Relaxed surfaces of W3Nb (Pm-3n)

Miller indices refer to the conventional cell with roughly a = 5.1 Å. A slab's termination, or an adsorbate's site, needn't be the most stable one. Unless it was free, the lattice is the bulk crystal's, which may come from another functional.

A (100) slab (12 Nb and 36 W atoms), relaxed in r2SCAN:
48
Lattice="7.229 0 0 0 7.229 0 0 0 30.1151" pbc="T T F"
W 1.807 1.807 7.629
Nb 3.597 0.018 8.511
Nb 0.018 3.597 8.511
W 6.367 0.948 8.87
W 4.477 2.667 8.87
W 2.667 4.477 8.87
W 0.948 6.367 8.87
W 5.422 5.422 9.714
W 1.807 1.807 10.028
W 4.504 0.894 11.217
W 6.34 2.72 11.217
W 0.894 4.504 11.217
W 2.72 6.34 11.217
Nb -0.001 -0.001 11.286
Nb 3.615 3.615 11.286
W 5.422 5.422 12.393
W 1.807 1.807 12.596
W 6.319 0.901 13.791
W 4.524 2.714 13.791
Nb 7.225 3.619 13.772
W 2.714 4.524 13.791
W 0.901 6.319 13.791
Nb 3.619 7.225 13.772
W 5.422 5.422 14.976
W 1.807 1.807 15.139
Nb 0.004 0.004 16.343
W 4.515 0.91 16.324
W 6.328 2.705 16.324
Nb 3.61 3.61 16.343
W 0.91 4.515 16.324
W 2.705 6.328 16.324
W 5.422 5.422 17.519
W 1.807 1.807 17.722
Nb 3.614 0.001 18.829
Nb 0.001 3.614 18.829
W 6.335 0.889 18.898
W 4.509 2.725 18.898
W 2.725 4.509 18.898
W 0.889 6.335 18.898
W 5.422 5.422 20.087
W 1.807 1.807 20.401
W 4.562 0.862 21.245
W 6.281 2.752 21.245
W 0.862 4.562 21.245
W 2.752 6.281 21.245
Nb 3.632 3.632 21.604
Nb 7.211 7.211 21.604
W 5.422 5.422 22.486

A (100) slab (6 Nb and 18 W atoms), relaxed in r2SCAN with the first 8 atoms held:
24
Lattice="5.1117 0 0 0 5.1117 0 0 0 28.8372" pbc="T T F"
W 0 2.556 12.502
W 1.278 0 13.78
W 3.834 0 13.78
Nb 2.556 2.556 13.78
W 0 2.556 15.058
Nb 0 0 16.335
W 2.556 1.278 16.335
W 2.556 3.834 16.335
W 0 2.556 7.563
Nb 2.556 2.556 8.446
W 1.267 0 8.762
W 3.844 0 8.762
W 0 2.556 9.953
W 2.556 1.287 11.157
W 2.556 3.825 11.157
Nb 0 0 11.261
W 0 2.556 17.65
Nb 2.556 2.556 18.832
W 1.257 0 18.859
W 3.855 0 18.859
W 0 2.556 20.33
W 2.556 1.261 21.173
W 2.556 3.85 21.173
Nb 0 0 21.5

A (110) slab (12 Nb and 36 W atoms), relaxed in r2SCAN:
48
Lattice="5.1117 0 0 0 14.458 0 0 0 25.6235" pbc="T T F"
W 2.468 11.964 7.704
W 5.023 13.331 7.714
W 5.015 1.415 8.481
W 2.459 9.416 8.461
W 2.456 2.461 8.616
W 5.012 8.371 8.601
Nb 5.017 10.95 8.817
Nb 2.462 14.339 8.817
Nb 5.011 3.883 8.986
Nb 2.455 6.948 8.978
W 2.456 4.434 10.184
W 5.012 6.397 10.172
W 2.459 11.605 10.177
W 5.015 13.692 10.195
W 1.181 1.815 10.999
W 3.735 1.815 11
W 1.18 9.017 10.982
W 3.736 9.017 10.981
W 5.012 4.454 11.839
W 2.456 6.37 11.845
W 5.013 11.653 11.789
W 2.458 13.649 11.775
Nb 2.457 3.602 12.805
Nb 5.012 7.225 12.783
Nb 2.457 10.847 12.76
Nb 5.013 14.454 12.783
W 2.456 8.079 13.72
W 5.012 9.996 13.726
W 2.458 0.8 13.79
W 5.013 2.796 13.777
W 1.18 5.432 14.583
W 3.736 5.432 14.584
W 1.181 12.634 14.566
W 3.735 12.634 14.565
W 5.015 0.757 15.371
W 2.459 2.844 15.388
W 5.012 8.052 15.393
W 2.456 10.015 15.381
Nb 2.455 7.501 16.587
Nb 5.011 10.566 16.579
Nb 2.462 0.11 16.748
Nb 5.017 3.499 16.748
W 2.456 11.988 16.949
W 5.012 6.078 16.964
W 2.459 5.033 17.104
W 5.015 13.034 17.084
W 5.023 1.118 17.851
W 2.468 2.485 17.862

A (210) slab (20 Nb and 60 W atoms), relaxed in r2SCAN:
80
Lattice="5.1117 0 0 0 22.8602 0 0 0 26.2101" pbc="T T F"
Nb 0 0.219 7.519
Nb 2.556 3.237 8.337
W 0 4.684 8.315
Nb 2.556 14.762 8.31
W 0 16.153 8.301
W 2.556 0.428 8.592
W 2.556 5.891 8.653
W 1.272 9.283 8.733
W 3.84 9.283 8.733
W 2.556 11.877 8.698
W 2.556 17.411 8.687
W 1.253 20.751 8.732
W 3.859 20.751 8.732
W 0 2.347 9.227
W 0 13.858 9.174
Nb 0 6.933 9.526
Nb 0 18.376 9.565
W 0 11.472 10.071
W 0 0.055 10.318
W 2.556 7.369 10.747
W 2.556 1.778 10.829
W 1.285 4.555 10.848
W 3.827 4.555 10.848
W 2.556 13.22 10.776
W 1.285 15.995 10.839
W 3.827 15.995 10.839
W 2.556 18.831 10.797
Nb 2.556 10.305 10.88
Nb 2.556 21.754 10.923
W 0 9.154 11.375
W 0 20.577 11.451
Nb 0 13.697 11.937
Nb 0 2.311 12.027
W 0 6.839 12.469
W 0 18.27 12.501
W 2.556 8.534 13.044
W 1.278 0.012 13.135
W 3.834 0.012 13.135
Nb 2.556 5.715 13.105
W 1.278 11.419 13.075
W 3.834 11.419 13.075
W 2.556 14.312 13.115
Nb 2.556 17.145 13.105
W 2.556 19.978 13.095
W 2.556 2.896 13.166
W 0 4.592 13.741
W 0 16.02 13.709
Nb 0 9.119 14.183
Nb 0 20.594 14.273
W 0 2.276 14.835
W 0 13.713 14.759
Nb 2.556 1.125 15.33
Nb 2.556 12.537 15.287
W 1.285 6.876 15.362
W 3.827 6.876 15.362
W 2.556 9.652 15.381
W 2.556 15.459 15.413
W 1.285 18.295 15.371
W 3.827 18.295 15.371
W 2.556 21.07 15.434
W 2.556 4.061 15.463
W 0 11.375 15.892
W 0 22.818 16.14
Nb 0 15.914 16.645
Nb 0 4.497 16.685
W 0 9.083 16.983
W 0 20.433 17.036
W 1.272 2.147 17.478
W 3.84 2.147 17.478
W 1.253 13.54 17.479
W 3.859 13.54 17.479
W 2.556 16.879 17.523
W 2.556 22.413 17.513
W 2.556 5.539 17.557
W 2.556 11.002 17.619
W 0 6.746 17.895
Nb 2.556 8.193 17.873
W 0 18.137 17.91
Nb 2.556 19.528 17.9
Nb 0 11.211 18.692

A (211) slab (10 Nb and 30 W atoms), relaxed in r2SCAN:
40
Lattice="7.229 0 0 0 8.8537 0 0 0 24.1708" pbc="T T F"
Nb 7.164 2.862 7.744
Nb 0.065 7.288 7.744
W 2.48 3.862 7.755
W 4.749 8.289 7.755
W 1.77 0.653 8.088
W 5.459 5.08 8.088
W 4.412 2.264 8.5
W 2.817 6.69 8.5
W 6.291 0.762 9.456
W 0.938 5.188 9.456
Nb 3.574 0 10.024
W 1.732 2.22 9.998
Nb 3.655 4.427 10.024
W 5.497 6.647 9.998
W 6.383 3.652 10.477
W 0.846 8.079 10.477
W 4.538 2.219 11.554
W 2.691 6.646 11.554
Nb 0 1.476 12.085
W 1.841 3.689 12.085
Nb 0 5.902 12.085
W 5.388 8.116 12.085
W 2.691 0.733 12.616
W 4.538 5.159 12.616
W 6.383 3.726 13.694
W 0.846 8.153 13.694
Nb 3.655 2.951 14.147
Nb 3.574 7.378 14.147
W 5.497 0.731 14.172
W 1.732 5.158 14.172
W 0.938 2.19 14.714
W 6.291 6.616 14.714
W 2.817 0.688 15.671
W 4.412 5.115 15.671
W 5.459 2.298 16.083
W 1.77 6.725 16.083
Nb 0.065 0.09 16.427
W 2.48 3.516 16.415
Nb 7.164 4.517 16.427
W 4.749 7.943 16.415

A (310) slab (28 Nb and 84 W atoms), relaxed in r2SCAN:
112
Lattice="5.1117 0 0 0 32.3292 0 0 0 26.0952" pbc="T T F"
W 1.261 29.974 7.72
W 3.85 29.974 7.72
W 2.556 0.214 8.011
Nb 2.556 3.13 7.986
W 2.556 16.663 7.957
Nb 2.556 19.35 8.038
W 0 4.519 8.144
W 0 20.671 8.143
Nb 0 27.515 8.188
Nb 0 11.544 8.286
W 0 2.129 8.724
W 2.556 5.716 8.69
W 0 18.254 8.722
W 2.556 21.965 8.686
W 1.25 9.027 9.172
W 3.861 9.027 9.172
W 1.271 25.16 9.25
W 3.84 25.16 9.25
W 2.556 27.804 9.317
W 0 31.992 9.324
W 2.556 11.555 9.386
W 0 15.844 9.437
Nb 2.556 14.448 9.492
Nb 0 6.55 9.692
Nb 0 22.698 9.72
Nb 2.556 30.704 9.95
W 2.556 1.287 10.241
W 0 13.375 10.212
W 2.556 17.396 10.242
W 0 29.525 10.291
W 1.284 4.024 10.647
W 3.827 4.024 10.647
W 1.285 20.193 10.637
W 3.827 20.193 10.637
W 2.556 6.834 10.969
W 0 10.946 11.037
W 2.556 23.029 10.982
W 0 27.12 11.074
Nb 0 1.6 11.454
Nb 2.556 9.712 11.48
Nb 0 17.796 11.461
Nb 2.556 25.911 11.562
W 0 8.476 11.846
W 2.556 12.578 11.768
W 2.556 28.677 11.833
W 0 24.653 11.878
W 1.289 15.332 12.101
W 3.823 15.332 12.101
W 1.276 31.506 12.276
W 3.836 31.506 12.276
W 0 6.042 12.588
W 0 22.209 12.607
W 2.556 2.043 12.697
W 2.556 18.231 12.689
Nb 2.556 4.849 13.048
Nb 0 12.95 13.012
Nb 2.556 21.014 13.048
Nb 0 29.078 13.083
W 2.556 7.655 13.399
W 2.556 23.797 13.406
W 0 3.657 13.507
W 0 19.819 13.489
W 1.276 10.522 13.819
W 3.836 10.522 13.819
W 1.289 26.696 13.994
W 3.823 26.696 13.994
W 0 1.222 14.25
W 0 17.375 14.217
W 2.556 13.351 14.262
W 2.556 29.45 14.327
Nb 2.556 16.117 14.534
Nb 0 8.098 14.641
Nb 0 24.232 14.635
Nb 2.556 32.316 14.615
W 0 14.908 15.021
W 2.556 2.865 15.126
W 2.556 18.999 15.113
W 0 31.082 15.058
W 1.284 5.675 15.448
W 3.827 5.675 15.448
W 1.285 21.835 15.458
W 3.827 21.835 15.458
W 0 12.502 15.804
W 2.556 8.412 15.854
W 2.556 24.632 15.853
W 0 28.653 15.883
Nb 2.556 11.324 16.145
Nb 0 3.148 16.403
Nb 0 19.33 16.376
Nb 2.556 27.58 16.603
W 0 26.184 16.658
W 2.556 30.473 16.709
W 0 10.036 16.772
W 2.556 14.224 16.779
W 1.271 16.868 16.845
W 3.84 16.868 16.845
W 1.25 0.672 16.923
W 3.861 0.672 16.923
W 2.556 3.983 17.406
W 0 7.57 17.371
W 2.556 20.063 17.409
W 0 23.774 17.373
Nb 0 30.484 17.809
Nb 0 14.513 17.907
W 0 5.18 17.951
W 0 21.356 17.952
Nb 2.556 6.569 18.11
W 2.556 9.485 18.084
Nb 2.556 22.678 18.057
W 2.556 25.365 18.138
W 1.261 12.054 18.375
W 3.85 12.054 18.375

A (111) slab (16 Nb and 48 W atoms), relaxed in r2SCAN:
64
Lattice="7.229 0 0 0 12.521 0 0 0 26.5849" pbc="T T F"
W 2.061 4.485 7.821
W 5.994 5.646 7.822
W 6.402 2.055 7.885
Nb 3.54 6.596 8.032
Nb 0.139 12.22 8.148
W 4.498 3.653 8.783
W 4.199 0.658 8.933
W 1.818 2.179 8.933
W 0.789 6.791 8.981
W 5.739 8.432 8.973
W 1.069 9.659 9.071
Nb 3.678 10.384 9.398
Nb 7.204 4.134 9.583
W 6.293 1.427 10.32
W 5.324 6.281 10.332
W 6.338 10.986 10.305
W 1.838 12.499 10.301
W 2.747 4.8 10.359
W 2.714 7.845 10.384
Nb 3.603 2.138 11.064
Nb 7.222 8.347 11.182
W 0.87 2.607 11.793
W 5.437 4.189 11.821
W 0.866 5.714 11.836
W 4.501 8.928 11.843
W 1.879 10.433 11.807
W 4.488 11.952 11.785
Nb 0.014 12.471 12.531
Nb 3.597 6.304 12.58
W 2.71 0.531 13.248
W 5.41 2.05 13.259
W 2.697 3.654 13.259
W 6.311 6.781 13.326
W 1.795 8.384 13.325
W 6.325 9.903 13.337
Nb 7.212 4.131 14.005
Nb 3.629 10.484 14.054
W 0.887 1.506 14.742
W 4.481 4.72 14.749
W 5.494 0.001 14.778
W 1.823 6.245 14.764
W 4.485 7.827 14.792
W 0.874 11.003 14.8
Nb 3.608 2.087 15.403
Nb 7.217 8.296 15.521
W 6.329 2.589 16.201
W 6.361 5.634 16.226
W 1.709 4.153 16.253
W 2.679 9.008 16.265
W 5.452 10.456 16.284
W 2.724 11.969 16.28
Nb 3.59 6.301 17.002
Nb 0.063 0.05 17.187
W 4.684 0.776 17.514
W 2.125 2.002 17.612
W 4.403 3.644 17.604
W 5.432 8.255 17.652
W 0.584 9.777 17.651
W 0.883 6.781 17.802
Nb 3.753 10.735 18.437
Nb 7.155 3.838 18.553
W 2.788 8.38 18.7
W 2.379 4.788 18.763
W 5.675 5.949 18.764

A (321) slab (16 Nb and 48 W atoms), relaxed in r2SCAN with the first 22 atoms held:
64
Lattice="8.8537 0 0 2.9512 11.0425 0 0 0 25.7093" pbc="T T F"
W 8.116 4.93 11.488
W 6.64 7.69 11.488
W 2.213 1.183 11.83
W 3.689 6.704 11.83
Nb 4.427 9.465 11.83
Nb 8.854 9.465 11.83
W 8.116 0.197 12.172
W 6.64 2.958 12.172
W 5.165 0.986 12.855
W 3.689 3.747 12.855
W 0.738 2.761 13.196
Nb 1.476 5.521 13.196
Nb 5.902 5.521 13.196
W 2.213 8.282 13.196
W 8.116 7.296 13.538
W 6.64 10.057 13.538
W 5.165 8.085 14.221
W 3.689 10.845 14.221
Nb 2.951 1.578 14.562
Nb 7.378 1.578 14.562
W 8.116 4.338 14.562
W 9.592 9.859 14.562
Nb 10.151 10.346 7.641
W 3.4 8.828 7.753
Nb 6.034 10.421 7.781
W 8.351 1.758 7.984
W 9.842 7.384 8.082
W 5.095 1.147 8.17
W 4.084 3.728 8.338
W 2.284 1.908 8.837
W 9.392 4.638 8.848
Nb 7.244 6.282 8.898
Nb 3.095 6.234 9.002
W 6.72 3.394 9.131
W 8.214 8.998 9.162
W 3.707 10.946 9.445
W 5.158 8.222 9.492
W 6.642 0.533 10.113
W 11.082 8.916 10.178
W 6.632 10.602 10.402
Nb 4.429 2.336 10.547
Nb 8.853 2.387 10.507
W 5.237 5.09 10.495
W 2.182 4.201 10.76
W 9.603 6.897 10.801
W 5.174 3.408 14.918
W 3.729 6.074 14.876
W 2.198 4.121 15.579
W 9.61 6.887 15.56
W 6.641 5.946 15.912
W 5.203 0.51 15.976
Nb 3.002 8.703 16.028
Nb 7.258 8.816 16.009
W 0.655 2.11 16.21
W 5.111 10.686 16.309
W 7.87 0.181 16.821
W 6.736 3.043 16.834
W 3.489 2.241 17.001
W 5.027 7.454 17.118
Nb 8.939 4.621 17.423
W 2.345 6.306 17.389
W 9.555 9.102 17.366
Nb 4.511 4.69 17.459
W 8.037 7.001 17.843

A (221) slab (28 Nb and 84 W atoms), relaxed in r2SCAN:
112
Lattice="11.4301 0 0 -4.572 13.7161 0 0 0 26.7073" pbc="T T F"
Nb 1.093 0.303 7.449
W 5.798 12.694 7.584
W 3.197 2.494 7.836
W 8.021 0.351 7.97
Nb 2.183 4.876 8.22
W 5.466 7.772 8.273
Nb -0.057 11.546 8.311
W -2.94 11.226 8.369
W 3.223 11.443 8.367
W 5.154 4.239 8.529
W -0.463 4.257 8.457
W 10.17 1.479 8.788
W 7.826 8.461 8.825
Nb 5.808 1.74 8.904
Nb 3.199 8.812 8.967
W 8.165 3.591 9.063
W 5.754 10.548 9.055
W 3.317 0.288 9.167
W 0.827 7.181 9.246
W 1.051 2.328 9.541
W -1.26 9.119 9.616
Nb 6.955 6.013 9.816
W -1.616 6.146 9.867
W 4.072 6.078 9.941
W 1.702 12.847 9.921
W -3.901 12.955 9.947
Nb 4.624 12.932 10.096
W 1.06 9.922 10.33
W 3.394 3.065 10.423
W 7.954 1.758 10.77
W 1.198 5.153 10.79
W 5.619 8.585 10.801
W -1.133 12.019 10.773
Nb -1.154 3.479 10.864
Nb 7.98 10.258 10.856
W 5.74 3.731 11.173
W 3.412 10.591 11.23
W 5.15 0.786 11.59
W 2.857 7.655 11.604
Nb 2.292 0.798 11.669
W 10.879 0.761 11.67
W 8.554 7.544 11.653
Nb -0.012 7.627 11.705
W 7.978 4.592 12.085
W 5.715 11.406 12.116
W 1.145 3.267 12.531
Nb 3.475 4.986 12.492
W 5.757 6.638 12.476
W -1.142 10.121 12.501
Nb 1.153 11.817 12.472
W 3.395 13.564 12.521
W -3.425 12.212 12.927
W -1.168 5.354 12.952
W 1.718 9.168 13.346
W 4.021 2.292 13.35
Nb 6.858 2.286 13.354
W 9.695 2.28 13.357
Nb 4.572 9.144 13.354
W 7.426 9.12 13.361
W 1.139 6.077 13.781
W -1.118 12.934 13.755
W 1.141 1.305 14.176
W 5.749 4.724 14.187
Nb 7.991 6.471 14.236
W -1.144 8.167 14.207
W 3.387 11.65 14.231
Nb 5.669 13.302 14.216
W 3.429 6.882 14.591
W 1.166 13.696 14.623
Nb -0.006 3.774 15.039
W 2.837 3.811 15.038
Nb -2.275 10.661 15.002
W 8.566 3.786 15.117
W 6.287 10.633 15.103
W 0.59 10.744 15.055
W 7.976 0.842 15.534
W 5.732 7.697 15.478
Nb 3.44 1.093 15.844
W 5.762 2.814 15.937
W -1.153 6.269 15.934
Nb 1.164 8.031 15.851
W 3.525 9.703 15.906
W -3.484 13.135 15.917
W 10.323 1.507 16.284
W 8.084 8.366 16.377
Nb 4.52 5.356 16.611
W 1.615 5.333 16.761
W 7.442 5.441 16.786
W -0.67 12.142 16.841
W 5.072 12.211 16.766
Nb 2.189 12.275 16.891
W -1.026 9.169 17.091
W 1.235 2.244 17.166
W -1.031 4.284 17.54
W -3.113 11.107 17.461
W 5.551 0.981 17.644
W 3.39 7.74 17.653
Nb 5.945 9.476 17.74
Nb 7.908 2.832 17.803
W 3.546 3.093 17.919
W 1.318 9.827 17.883
W 8.563 0.333 18.178
W 2.749 0.315 18.25
W 5.921 6.845 18.34
W 0.654 7.062 18.339
Nb -2.229 6.742 18.396
W 3.678 10.516 18.434
Nb -4.469 13.412 18.488
W 5.695 4.221 18.737
W 10.519 2.078 18.871
W 3.346 5.594 19.123
Nb 1.193 4.269 19.259
